Relaxed structures from a DFT study of an interstitial O2 molecule in amorphous In-Ga-Zn oxide (In:Ga:Zn = 4:2:3)

They can include metastable forms and reference structures, such as a clean host or a free molecule. Learned potentials proposed many of the starting structures, and made any amorphous part.

A periodic cell (Ga16In32O98Zn24, net moment 2 μB), relaxed in r2SCAN:
170
Lattice="12.9054 0 0 0 12.9054 0 0 0 12.9054" pbc="T T T"
Zn 9.162 3.638 0.005
O 9.392 1.642 0.117
O 11.13 4.027 0.07
Ga 11.361 5.857 0.063
O 11.226 9.001 0.054
O 11.963 12.085 0.079
O 2.128 12.245 0.055
O 8.667 10.554 0.344
O 0.223 6.528 0.439
O 2.542 4.286 0.624
In 9.075 8.399 0.717
In 6.393 10.467 0.727
In 0.296 8.681 0.841
O 6.603 1.035 0.871
In 11.255 1.084 0.89
O 5.137 6.261 0.955
O 9.985 6.541 1.094
O 0.493 1.309 1.182
Zn 6.23 2.933 1.161
O 7.016 8.472 1.157
O 2.361 8.91 1.312
In 10.75 10.756 1.288
O 3.426 1.81 1.38
O 4.587 11.777 1.433
Ga 3.119 12.895 1.424
Zn 8.308 0.502 1.516
Zn 1.582 2.892 1.514
O 7.929 3.894 1.5
Zn 3.896 5.025 1.901
O 9.985 12.543 2.015
O 12.674 10.266 2.14
In 6.288 7.051 2.474
O 5.215 3.763 2.632
Zn 0.823 6.033 2.558
O 9.73 9.235 2.599
O 7.019 11.301 2.606
O 12.002 5.33 2.732
O 2.698 6.155 2.917
O 11.454 1.774 3.046
Ga 8.425 3.304 3.107
Zn 2.488 8.271 3.071
Ga 5.409 12.022 3.095
Zn 4.186 2.12 3.208
In 10.138 6.242 3.172
O 2.431 12.877 3.186
In 0.572 0.976 3.4
O 8.511 1.446 3.362
O 1.11 3.121 3.393
O 8.094 6.51 3.399
O 0.522 7.839 3.437
In 8.154 9.921 3.728
O 5.477 0.769 3.858
In 11.906 3.639 3.889
Ga 12.885 10.501 3.898
In 10.209 0.242 4
O 9.806 4.183 3.972
O 6.351 8.677 3.951
O 4.317 10.979 4.15
O 12.248 12.239 4.159
O 5.435 6.034 4.365
O 7.247 3.416 4.604
Zn 7.048 1.395 4.688
Ga 5.473 4.161 4.665
O 3.869 3.165 4.819
Zn 3.478 6.325 4.756
Ga 2.908 12.008 4.774
O 3.22 8.284 4.862
O 9.056 11.526 4.891
Ga 12.439 7.763 4.973
O 11.821 9.51 5.027
O 10.962 6.683 5.133
O 1.445 10.816 5.109
In 7.282 7.14 5.208
In 4.995 9.391 5.36
O 1.151 1.189 5.466
In 1.877 3.406 5.477
Zn 8.832 4.075 5.717
O 8.535 8.841 5.701
O 12.721 3.878 5.774
O 10.805 0.745 5.929
O 2.442 5.419 6.06
In 10.168 10.139 6.191
In 12.63 12.628 6.267
O 3.542 12.735 6.318
O 8.311 5.771 6.447
O 6.354 10.832 6.403
Zn 7.834 12.091 6.43
In 2.053 9.275 6.493
O 7.889 1.172 6.605
O 5.788 4.16 6.618
O 0.578 7.752 6.565
O 9.966 3.247 7.001
In 10.015 6.761 7.04
O 6.258 7.72 6.957
O 3.885 9.904 7.03
Zn 2.352 1.038 7.194
Ga 9.737 1.455 7.2
Zn 4.745 11.626 7.327
Ga 1.527 6.281 7.379
O 11.586 11.145 7.416
Zn 6.905 2.649 7.52
O 2.516 2.996 7.596
O 10.517 8.576 7.649
In 11.898 3.812 7.656
In 7.378 9.414 7.658
O 8.801 10.981 7.744
Zn 4.295 3.673 7.806
In 6.649 5.731 7.938
O 0.752 0.053 7.999
O 0.434 5.226 8.366
In 12.227 9.334 8.465
O 1.326 9.906 8.468
O 10.788 5.515 8.553
O 2.563 7.105 8.653
O 10.381 0.794 8.784
O 5.431 2.225 8.766
O 7.716 3.964 8.774
Zn 10.245 11.623 8.948
O 8.13 6.779 9.127
O 4.563 8.789 9.14
O 5.279 12.007 9.118
O 2.89 0.812 9.217
O 12.659 2.621 9.202
O 5.139 4.947 9.189
O 5.059 7.684 9.236
Zn 12.319 0.713 9.396
In 1.952 11.802 9.378
Ga 4.685 0.752 9.583
In 1.77 2.807 9.632
Zn 3.629 5.911 9.828
Ga 12.259 5.997 9.761
O 12.799 7.753 9.845
O 7.034 9.539 9.793
In 9.211 5.07 9.978
In 1.918 8.554 10.146
O 11.174 10.068 10.131
O 10.192 3.28 10.44
In 6.44 3.409 10.401
Ga 7.445 7.811 10.502
O 3.137 10.469 10.505
Zn 5.191 10.64 10.557
O 0.396 12.392 10.629
O 2.885 4.253 10.682
O 9.549 12.163 10.69
O 7.422 1.556 10.823
In 9.521 1.3 10.854
O 0.084 4.735 11.005
Zn 10.898 8.345 11.083
O 10.841 6.334 11.158
In 8.4 10.62 11.183
Ga 11.825 3.307 11.323
O 4.72 1.079 11.409
O 6.15 6.962 11.407
O 2.975 7.087 11.424
O 8.88 8.478 11.451
Zn 12.304 10.874 11.502
O 1.715 1.968 11.62
O 7.956 4.609 11.63
O 11.899 1.514 11.693
O 6.533 11.632 11.797
O 0.958 9.545 11.866
Ga 6.401 0.578 12.021
In 1.707 5.523 12.093
Ga 0.698 0.474 12.269
In 3.568 2.726 12.251
O 5.47 3.653 12.324
O 4.82 9.584 12.422
Zn 6.425 5.429 12.546
Zn 4.654 7.657 12.463
In 2.833 10.306 12.685

A periodic cell (Ga16In32O98Zn24, net moment 2 μB), relaxed in HSE06:
170
Lattice="12.9054 0 0 0 12.9054 0 0 0 12.9054" pbc="T T T"
Zn 9.161 3.635 0.003
O 9.431 1.641 0.106
O 11.119 4.061 0.07
Ga 11.35 5.886 0.055
O 11.218 9.018 0.051
O 11.939 12.082 0.076
O 2.126 12.236 0.066
O 8.645 10.563 0.336
O 0.214 6.539 0.437
O 2.533 4.288 0.619
In 9.068 8.418 0.726
In 6.384 10.464 0.739
In 0.276 8.693 0.837
O 6.625 1.053 0.862
In 11.277 1.067 0.891
O 5.156 6.277 0.973
O 10.004 6.579 1.117
O 0.5 1.297 1.189
Zn 6.238 2.953 1.155
O 7.017 8.476 1.169
O 2.327 8.929 1.307
In 10.735 10.764 1.285
O 3.427 1.812 1.38
O 4.598 11.812 1.436
Ga 3.114 12.898 1.427
Zn 8.337 0.542 1.504
Zn 1.599 2.879 1.53
O 7.949 3.877 1.513
Zn 3.901 5.039 1.894
O 9.999 12.553 2.019
O 12.646 10.262 2.142
Zn 0.809 6.044 2.541
In 6.312 7.052 2.487
O 5.216 3.766 2.632
O 9.711 9.279 2.583
O 6.998 11.272 2.617
O 12.003 5.308 2.751
O 2.692 6.154 2.915
O 11.472 1.768 3.054
Ga 8.438 3.299 3.121
Zn 2.47 8.258 3.058
Ga 5.414 12.043 3.09
Zn 4.203 2.127 3.215
In 10.144 6.211 3.177
O 2.427 12.884 3.189
In 0.576 0.975 3.415
O 8.53 1.447 3.371
O 1.119 3.104 3.407
O 8.111 6.522 3.415
O 0.507 7.836 3.423
In 8.152 9.925 3.734
O 5.493 0.777 3.866
In 11.923 3.625 3.897
Ga 12.875 10.505 3.894
In 10.219 0.237 3.999
O 9.822 4.17 3.978
O 6.359 8.666 3.966
O 4.319 10.999 4.136
O 12.256 12.242 4.174
O 5.452 6.031 4.371
O 7.259 3.419 4.607
Zn 7.065 1.405 4.691
Ga 5.484 4.165 4.67
O 3.874 3.184 4.819
Zn 3.479 6.328 4.752
O 3.231 8.287 4.84
Ga 2.9 12.001 4.766
O 9.067 11.523 4.886
Ga 12.442 7.766 4.966
O 11.819 9.507 5.017
O 10.971 6.684 5.127
O 1.456 10.79 5.074
In 7.297 7.144 5.222
In 4.985 9.414 5.318
O 1.135 1.186 5.477
In 1.889 3.409 5.487
Zn 8.852 4.08 5.723
O 8.531 8.858 5.685
O 12.734 3.863 5.775
O 10.794 0.74 5.928
O 2.454 5.416 6.071
In 10.172 10.123 6.181
In 12.609 12.641 6.275
O 3.526 12.716 6.315
O 6.351 10.823 6.406
Zn 7.849 12.072 6.425
O 8.339 5.778 6.453
O 0.612 7.75 6.531
In 2.054 9.28 6.47
O 7.897 1.162 6.616
O 5.81 4.147 6.623
O 9.992 3.239 7.003
In 10.051 6.739 7.037
O 6.314 7.687 6.989
O 3.885 9.884 6.989
Zn 2.337 1.021 7.191
Ga 9.742 1.455 7.206
Zn 4.734 11.605 7.323
Ga 1.534 6.289 7.377
O 11.578 11.139 7.396
Zn 6.896 2.627 7.536
O 2.528 2.983 7.601
O 10.55 8.555 7.617
In 7.374 9.412 7.647
In 11.918 3.814 7.653
O 8.805 10.952 7.729
Zn 4.308 3.675 7.807
In 6.676 5.708 7.947
O 0.742 0.027 7.999
O 0.408 5.259 8.345
In 12.22 9.352 8.464
O 1.321 9.896 8.457
O 10.78 5.499 8.56
O 2.555 7.095 8.673
O 10.385 0.788 8.787
O 5.425 2.22 8.786
O 7.719 3.942 8.783
Zn 10.223 11.616 8.941
O 4.57 8.814 9.115
O 5.241 12.005 9.123
O 2.875 0.791 9.218
O 12.688 2.623 9.176
O 5.148 4.954 9.186
O 8.132 6.74 9.164
O 5.04 7.724 9.185
Zn 12.325 0.726 9.398
In 1.93 11.788 9.382
Ga 4.665 0.751 9.589
In 1.784 2.778 9.634
Zn 3.614 5.886 9.838
Ga 12.248 6.005 9.758
O 12.781 7.762 9.828
O 7.056 9.526 9.778
In 9.211 5.045 9.981
In 1.89 8.537 10.146
O 11.173 10.083 10.117
In 6.443 3.4 10.403
O 10.194 3.263 10.457
Ga 7.454 7.808 10.504
O 3.107 10.455 10.507
Zn 5.155 10.677 10.592
O 0.399 12.399 10.637
O 2.867 4.234 10.684
O 9.49 12.163 10.665
O 7.422 1.559 10.839
In 9.511 1.291 10.854
O 0.072 4.746 11.004
Zn 10.88 8.362 11.082
O 10.836 6.346 11.155
In 8.369 10.62 11.189
O 4.72 1.09 11.409
Ga 11.815 3.322 11.351
O 6.133 6.988 11.396
O 2.951 7.077 11.432
O 8.868 8.488 11.467
Zn 12.302 10.879 11.502
O 1.745 1.955 11.618
O 7.95 4.601 11.624
O 11.934 1.534 11.71
O 6.514 11.633 11.811
O 0.941 9.534 11.859
Ga 6.392 0.581 12.026
In 1.693 5.513 12.093
Ga 0.715 0.486 12.268
In 3.57 2.735 12.257
O 5.465 3.661 12.312
O 4.793 9.601 12.448
Zn 6.409 5.447 12.514
Zn 4.646 7.667 12.467
In 2.8 10.299 12.679

A periodic cell (Ga16In32O98Zn24, charge -1, net moment 1 μB), relaxed in r2SCAN:
170
Lattice="12.9054 0 0 0 12.9054 0 0 0 12.9054" pbc="T T T"
Zn 9.168 3.627 0.004
O 11.22 8.993 0.031
O 9.39 1.633 0.12
O 11.126 4.046 0.056
Ga 11.362 5.876 0.051
O 11.947 12.069 0.074
O 2.095 12.266 0.081
O 8.66 10.555 0.338
O 0.225 6.531 0.434
O 2.534 4.293 0.609
In 9.046 8.389 0.682
In 6.368 10.468 0.717
In 0.306 8.692 0.782
O 6.598 1.01 0.855
In 11.249 1.06 0.889
O 5.133 6.239 0.984
O 9.972 6.539 1.081
O 0.48 1.32 1.181
Zn 6.214 2.901 1.163
O 7.018 8.501 1.216
O 2.339 8.946 1.331
In 10.738 10.733 1.274
Ga 3.109 0.007 1.427
O 3.419 1.825 1.375
O 4.571 11.791 1.441
Zn 8.3 0.482 1.512
Zn 1.575 2.902 1.499
O 7.912 3.882 1.488
Zn 3.884 5.013 1.901
O 9.977 12.523 2.016
O 12.654 10.238 2.132
Zn 0.809 6.061 2.543
In 6.274 7.053 2.484
O 5.209 3.747 2.636
O 9.72 9.197 2.584
O 7.009 11.298 2.603
O 11.991 5.346 2.73
O 2.688 6.164 2.898
O 11.442 1.768 3.047
Ga 8.414 3.304 3.1
Zn 2.471 8.287 3.078
Ga 5.399 12.011 3.103
Zn 4.175 2.111 3.212
In 10.132 6.27 3.167
O 2.43 12.885 3.194
In 0.563 0.978 3.396
O 8.508 1.443 3.353
O 1.096 3.123 3.381
O 8.083 6.492 3.402
O 0.524 7.84 3.477
In 8.15 9.902 3.711
O 5.472 0.762 3.862
In 11.892 3.645 3.874
Ga 12.881 10.475 3.888
In 10.206 0.224 3.996
O 9.796 4.189 3.956
O 6.351 8.672 3.967
O 12.255 12.225 4.146
O 4.31 10.966 4.16
O 5.422 6.026 4.364
O 7.242 3.411 4.601
Zn 7.048 1.39 4.684
Ga 5.462 4.154 4.668
Zn 3.465 6.324 4.737
O 3.857 3.158 4.818
Ga 2.891 11.99 4.773
O 3.221 8.282 4.864
O 9.054 11.502 4.878
Ga 12.428 7.764 5
O 11.791 9.507 5.01
O 10.951 6.681 5.142
O 1.438 10.789 5.113
In 7.275 7.127 5.213
In 4.997 9.374 5.38
O 1.141 1.187 5.459
In 1.859 3.409 5.464
Zn 8.832 4.077 5.707
O 8.541 8.816 5.721
O 12.696 3.855 5.766
O 10.799 0.707 5.93
O 2.373 5.429 5.994
In 10.169 10.129 6.209
In 12.637 12.602 6.259
O 3.508 12.707 6.328
O 6.357 10.837 6.383
Zn 7.841 12.086 6.422
O 8.302 5.761 6.451
In 2.09 9.254 6.524
O 7.891 1.169 6.592
O 5.78 4.163 6.615
O 0.563 7.774 6.59
O 6.239 7.71 6.947
O 9.967 3.232 6.981
In 9.988 6.777 7.049
O 3.926 9.86 7.077
Zn 2.349 1.058 7.186
Ga 9.736 1.443 7.191
Zn 4.736 11.61 7.325
Ga 1.523 6.274 7.366
O 11.613 11.123 7.423
Zn 6.917 2.661 7.512
O 2.515 3.02 7.576
In 11.884 3.82 7.654
O 10.55 8.571 7.662
In 7.349 9.414 7.651
O 8.81 10.98 7.731
Zn 4.306 3.658 7.829
In 6.631 5.746 7.95
O 0.74 0.084 7.991
O 0.439 5.21 8.354
In 12.282 9.3 8.476
O 1.366 9.942 8.47
O 10.793 5.527 8.55
O 2.6 7.106 8.569
O 10.375 0.787 8.778
O 5.449 2.211 8.75
O 7.736 3.961 8.765
Zn 10.262 11.598 8.95
O 8.124 6.778 9.123
O 5.312 12.031 9.085
O 2.89 0.862 9.201
O 12.655 2.632 9.201
O 5.176 4.899 9.207
Zn 12.306 0.729 9.383
O 5.145 7.673 9.439
In 1.936 11.859 9.377
Ga 4.682 0.75 9.571
In 1.765 2.866 9.619
O 4.447 8.775 9.636
Ga 12.285 6.021 9.75
Zn 3.742 6.025 9.791
O 12.902 7.745 9.828
O 7.09 9.579 9.755
In 9.212 5.079 9.977
In 2.098 8.598 10.085
O 11.2 10.057 10.119
O 10.195 3.277 10.426
In 6.454 3.4 10.395
Zn 5.173 10.569 10.449
Ga 7.361 7.831 10.453
O 3.125 10.649 10.561
O 0.37 12.421 10.626
O 2.914 4.28 10.66
O 9.564 12.155 10.689
O 7.423 1.538 10.821
In 9.522 1.295 10.85
O 0.088 4.739 10.993
O 10.856 6.357 11.142
Zn 10.848 8.358 11.061
In 8.386 10.625 11.174
Ga 11.825 3.316 11.314
O 4.715 1.091 11.396
O 2.986 7.087 11.44
O 8.841 8.476 11.428
Zn 12.336 10.864 11.493
O 1.706 1.992 11.61
O 7.97 4.576 11.623
O 6.244 6.972 11.558
O 11.891 1.526 11.705
O 0.993 9.549 11.833
O 6.507 11.608 11.775
Ga 6.386 0.552 12.002
In 1.724 5.536 12.057
In 3.565 2.749 12.225
Ga 0.695 0.499 12.26
O 5.481 3.64 12.331
Zn 4.657 7.64 12.473
O 4.793 9.564 12.481
Zn 6.459 5.391 12.596
In 2.838 10.338 12.691

A periodic cell (Ga16In32O98Zn24, charge -1, net moment 1 μB), relaxed in HSE06:
170
Lattice="12.9054 0 0 0 12.9054 0 0 0 12.9054" pbc="T T T"
Zn 9.169 3.624 0.003
Ga 11.353 5.908 0.041
O 11.212 9.009 0.03
O 9.43 1.632 0.104
O 11.115 4.082 0.054
O 11.914 12.063 0.07
O 2.094 12.262 0.087
O 8.634 10.567 0.331
O 0.218 6.544 0.431
O 2.528 4.296 0.601
In 9.041 8.411 0.694
In 6.357 10.462 0.729
O 6.621 1.025 0.843
In 0.288 8.707 0.78
In 11.272 1.042 0.886
O 5.155 6.253 1.002
O 9.992 6.579 1.102
O 0.489 1.31 1.186
Zn 6.224 2.917 1.157
O 7.021 8.501 1.224
O 2.305 8.969 1.328
In 10.723 10.743 1.273
Ga 3.103 0.012 1.431
O 3.421 1.827 1.376
O 4.579 11.825 1.446
Zn 8.329 0.521 1.496
Zn 1.594 2.892 1.516
O 7.935 3.862 1.502
Zn 3.89 5.027 1.895
O 9.99 12.537 2.019
O 12.629 10.238 2.134
Zn 0.796 6.072 2.524
In 6.301 7.052 2.496
O 5.213 3.749 2.635
O 9.7 9.251 2.568
O 6.984 11.267 2.615
O 11.993 5.319 2.747
O 2.682 6.161 2.896
O 11.461 1.761 3.053
Ga 8.427 3.296 3.115
Zn 2.453 8.275 3.064
Ga 5.4 12.029 3.1
Zn 4.194 2.117 3.218
In 10.139 6.231 3.17
O 2.424 12.891 3.196
In 0.567 0.976 3.409
O 8.524 1.441 3.362
O 1.107 3.105 3.395
O 8.102 6.504 3.419
O 0.508 7.836 3.459
In 8.147 9.909 3.72
O 5.486 0.767 3.872
In 11.911 3.629 3.883
Ga 12.869 10.48 3.884
In 10.215 0.221 3.994
O 9.812 4.172 3.964
O 6.358 8.659 3.98
O 4.311 10.983 4.15
O 12.262 12.229 4.161
O 5.438 6.022 4.369
O 7.253 3.412 4.605
Zn 7.064 1.397 4.688
Ga 5.474 4.159 4.673
Zn 3.466 6.328 4.73
O 3.863 3.175 4.819
O 3.231 8.285 4.843
Ga 2.881 11.982 4.764
O 9.064 11.504 4.877
Ga 12.432 7.769 4.989
O 11.788 9.503 5.001
O 10.96 6.68 5.132
O 1.448 10.762 5.079
In 7.292 7.132 5.226
In 4.988 9.393 5.34
O 1.127 1.182 5.469
In 1.872 3.412 5.473
Zn 8.85 4.083 5.715
O 8.535 8.836 5.698
O 12.71 3.84 5.766
O 10.79 0.71 5.925
O 2.389 5.424 6.006
In 10.169 10.111 6.199
In 12.614 12.616 6.267
O 3.487 12.683 6.326
O 6.353 10.827 6.386
Zn 7.854 12.064 6.422
O 8.331 5.77 6.458
In 2.092 9.26 6.502
O 7.898 1.157 6.605
O 5.801 4.152 6.62
O 0.595 7.772 6.553
O 9.989 3.227 6.985
In 10.028 6.753 7.043
O 6.291 7.678 6.976
O 3.931 9.832 7.044
Zn 2.333 1.04 7.183
Ga 9.741 1.443 7.196
Zn 4.724 11.588 7.319
Ga 1.526 6.281 7.36
O 11.601 11.118 7.4
Zn 6.907 2.638 7.528
O 2.527 3.006 7.578
In 11.902 3.82 7.65
O 10.583 8.549 7.628
In 7.333 9.409 7.647
O 8.808 10.943 7.722
Zn 4.318 3.659 7.828
O 0.728 0.058 7.991
In 6.656 5.728 7.958
O 0.409 5.242 8.33
In 12.276 9.319 8.473
O 1.362 9.934 8.457
O 10.784 5.51 8.558
O 2.579 7.094 8.59
O 10.38 0.782 8.779
O 5.442 2.205 8.768
O 7.738 3.94 8.773
Zn 10.24 11.589 8.941
O 5.276 12.028 9.086
O 2.874 0.842 9.201
O 12.686 2.637 9.175
O 5.188 4.902 9.206
O 8.123 6.742 9.162
Zn 12.313 0.746 9.386
O 5.109 7.697 9.421
In 1.916 11.847 9.382
Ga 4.662 0.747 9.576
In 1.783 2.843 9.618
Ga 12.275 6.03 9.745
O 4.426 8.767 9.664
O 7.095 9.562 9.749
Zn 3.738 6.017 9.793
O 12.883 7.756 9.808
In 9.212 5.053 9.977
In 2.073 8.584 10.083
O 11.203 10.074 10.105
O 10.199 3.26 10.441
In 6.456 3.392 10.396
Ga 7.378 7.827 10.462
Zn 5.145 10.578 10.459
O 3.094 10.639 10.562
O 0.375 12.434 10.636
O 2.901 4.272 10.655
O 9.504 12.157 10.662
In 9.509 1.287 10.847
O 7.42 1.54 10.834
O 0.078 4.751 10.99
O 10.853 6.372 11.138
Zn 10.836 8.379 11.063
In 8.351 10.63 11.182
Ga 11.816 3.334 11.342
O 4.716 1.105 11.394
O 2.966 7.078 11.446
O 8.836 8.494 11.443
Zn 12.336 10.874 11.493
O 1.741 1.99 11.604
O 7.967 4.568 11.616
O 6.233 6.995 11.552
O 11.933 1.55 11.723
O 0.979 9.541 11.828
O 6.482 11.604 11.784
Ga 6.375 0.55 12.004
In 1.715 5.528 12.052
In 3.572 2.763 12.23
Ga 0.722 0.522 12.255
O 5.481 3.648 12.32
Zn 4.651 7.651 12.478
O 4.765 9.578 12.515
Zn 6.447 5.407 12.567
In 2.809 10.334 12.684

A periodic cell (Ga16In32O98Zn24, charge -2), relaxed in r2SCAN:
170
Lattice="12.9054 0 0 0 12.9054 0 0 0 12.9054" pbc="T T T"
O 11.147 8.863 0.033
O 9.416 1.613 0.087
O 11.833 12.068 0.059
O 11.121 4.02 0.165
Ga 11.329 5.859 0.155
O 8.653 10.472 0.245
O 0.184 6.548 0.431
O 2.556 4.325 0.645
In 9.017 8.31 0.722
In 0.294 8.676 0.741
In 6.4 10.484 0.652
O 6.59 1.041 0.834
In 11.28 1.037 0.871
O 5.164 6.292 1.031
O 0.54 1.336 1.112
Zn 6.22 2.939 1.139
O 9.925 6.474 1.175
In 10.702 10.7 1.19
O 3.43 1.844 1.341
O 2.35 8.913 1.348
Ga 3.085 0.036 1.385
O 7.007 8.541 1.367
O 4.514 11.784 1.411
Zn 8.298 0.517 1.493
Zn 1.602 2.929 1.524
O 7.935 3.845 1.485
Zn 3.859 5.067 1.961
O 12.676 10.26 2.006
O 9.944 12.487 1.996
O 9.736 9.196 2.545
O 6.994 11.409 2.477
O 5.212 3.794 2.619
In 6.305 7.043 2.607
O 12.047 5.362 2.708
Zn 0.789 6.206 2.806
O 11.48 1.751 3.023
O 2.681 6.19 3.026
Ga 8.468 3.3 3.095
Zn 2.471 8.354 3.147
Ga 5.364 12.027 3.056
Zn 4.197 2.13 3.171
O 2.442 12.861 3.167
O 8.543 1.436 3.347
In 10.186 6.285 3.255
In 0.591 0.966 3.403
O 1.136 3.096 3.394
O 8.122 6.506 3.5
In 8.123 9.989 3.481
O 0.516 8.008 3.665
O 5.49 0.779 3.809
In 11.947 3.649 3.847
Ga 12.901 10.392 3.783
O 9.853 4.169 3.945
In 10.23 0.173 3.957
O 6.52 8.739 4.107
O 12.304 12.2 4.082
O 4.373 10.944 4.169
O 5.456 6.051 4.396
Zn 7.056 1.425 4.647
O 7.275 3.442 4.573
Ga 5.487 4.167 4.652
Ga 2.922 11.952 4.747
O 3.884 3.143 4.789
O 11.646 9.602 4.808
O 8.986 11.423 4.785
Zn 3.491 6.359 4.862
O 3.346 8.313 4.869
O 1.442 10.766 5.077
O 10.949 6.626 5.165
In 7.389 7.185 5.327
Ga 12.331 7.881 5.285
O 1.112 1.202 5.479
In 1.92 3.373 5.514
In 5.064 9.368 5.505
O 12.798 3.978 5.719
Zn 8.886 4.141 5.706
O 10.761 0.568 5.918
O 8.743 8.594 6.229
In 10.179 10.175 6.196
In 12.646 12.511 6.214
O 2.73 5.301 6.251
Zn 7.762 12.116 6.299
O 3.529 12.731 6.269
O 6.36 10.8 6.447
O 7.89 1.19 6.539
O 0.953 7.575 6.451
In 2.103 9.275 6.527
O 5.781 4.111 6.59
O 8.36 5.764 6.551
O 10.036 3.176 6.882
O 6.184 7.739 6.983
O 11.453 8.391 6.978
Ga 9.748 1.401 7.171
In 9.966 7 7.21
O 3.894 9.917 7.163
Zn 2.326 0.996 7.252
Zn 4.735 11.67 7.341
Zn 6.906 2.617 7.503
Ga 1.773 6.262 7.502
O 11.566 11.114 7.48
In 11.891 3.899 7.557
O 8.789 11.191 7.593
O 2.488 2.95 7.658
Zn 4.258 3.684 7.795
In 7.416 9.448 7.798
In 6.596 5.681 7.881
O 0.737 12.865 7.949
O 0.586 5.191 8.44
O 1.291 9.854 8.499
O 10.831 5.505 8.57
In 12.15 9.313 8.64
O 5.424 2.219 8.741
O 10.387 0.821 8.796
O 7.756 3.896 8.753
O 2.822 7.13 8.759
Zn 10.195 11.614 8.932
O 12.603 2.639 9.048
O 9.211 9.266 9.036
O 2.982 0.567 9.107
O 5.461 12.035 9.069
O 5.133 4.897 9.162
O 7.86 6.633 9.242
O 10.049 8.071 9.179
Zn 12.379 0.74 9.294
In 1.959 11.712 9.351
Ga 4.72 0.721 9.549
In 1.566 3.331 9.594
Ga 12.257 5.982 9.802
O 6.658 9.428 9.85
O 0.002 7.682 9.909
In 9.182 5.106 9.985
Zn 3.951 6.107 10.075
In 1.985 8.538 10.147
O 11.283 10.166 10.291
In 6.441 3.412 10.361
Zn 5.173 10.623 10.445
Ga 7.128 7.717 10.516
O 3.213 10.38 10.485
O 10.1 3.292 10.576
O 9.334 12.117 10.59
O 0.464 12.481 10.606
O 2.923 4.448 10.742
In 9.49 1.242 10.82
O 7.41 1.583 10.841
O 0.111 4.636 10.984
Zn 10.747 8.306 11.074
In 8.368 10.427 11.05
O 10.852 6.24 11.221
O 5.676 6.863 11.233
O 4.709 1.099 11.375
O 1.754 2.11 11.441
Ga 11.741 3.333 11.422
Zn 12.444 10.976 11.532
O 7.885 4.691 11.644
O 2.886 7.186 11.59
O 8.542 8.268 11.568
O 11.95 1.542 11.691
O 6.503 11.611 11.748
O 1.012 9.614 11.87
Ga 6.382 0.553 11.985
Ga 0.803 0.655 12.145
In 1.677 5.575 12.144
In 3.563 2.79 12.176
O 5.459 3.662 12.307
Zn 6.303 5.46 12.504
O 4.803 9.554 12.543
Zn 4.501 7.681 12.66
In 2.864 10.343 12.715
Zn 9.121 3.62 12.854
O 2.139 12.313 12.876
